Relaxed point defects in GeS2 (I-42d)

Each is one defect in a periodic cell, named by the atoms that it adds and removes. Nearby atoms may have rearranged, and its site needn't be the most stable one. Unless it was free, the lattice is the bulk crystal's, which may come from another functional.

One Ge vacancy (Ge19S40), relaxed in r2SCAN:
59
Lattice="0 -5.6762 9.018 0 0 18.0361 -14.1906 -14.1906 13.5271" pbc="T T T"
S -3.916 -4.203 5.718
S -0.67 -4.877 7.554
Ge -5.558 -5.691 8.945
S -6.857 -7.109 10.08
S -1.293 -1.554 10.14
S -9.93 -9.951 10.313
S -0.756 -6.405 10.404
Ge -5.598 -8.489 11.297
Ge -0.198 -3.129 11.342
S -6.997 -9.788 12.449
S -4.204 -7.154 12.418
S -1.76 -4.256 12.435
Ge -2.739 -8.401 13.545
Ge -8.45 -8.511 13.555
S -9.786 -9.901 14.688
S -1.491 -7.01 14.748
S -4.25 -4.257 14.803
S -13.434 -13.474 14.906
Ge -8.539 -11.397 15.767
Ge -2.85 -5.633 15.867
S -7.03 -10.137 16.822
S -9.919 -12.699 16.949
S -12.449 -15.602 16.981
S -4.274 -6.954 16.956
S -1.427 -4.374 17.042
Ge -11.426 -11.465 18.039
S -4.408 -9.862 19.128
S -7.057 -7.057 19.103
S -12.666 -12.855 19.249
Ge -5.806 -8.51 20.223
Ge -11.313 -14.228 20.384
S -7.265 -9.819 21.277
S -1.328 -3.889 21.301
S -9.874 -12.897 21.444
S -4.468 -7.223 21.441
S -12.738 -15.475 21.568
Ge -3.078 -8.549 22.537
S -1.571 -7.228 23.411
S -7.135 -12.748 23.648
S -9.838 -10.007 23.649
Ge -2.562 -5.717 24.67
Ge -8.444 -11.343 24.766
S -12.847 -15.992 25.791
S -9.799 -12.661 25.927
S -7.095 -10.001 25.921
S -3.978 -6.91 25.965
Ge -11.133 -11.32 27.072
Ge -5.702 -11.314 27.067
S -10.28 -15.636 28.24
S -4.353 -9.958 28.22
Ge -11.658 -14.158 29.179
S -13.544 -15.021 30.091
S -10.251 -12.976 30.487
Ge -8.674 -14.22 31.471
Ge -14.185 -19.859 31.701
S -7.337 -12.81 32.572
S -12.889 -18.303 32.693
Ge -13.988 -16.74 33.904
S -12.652 -18.299 36.972
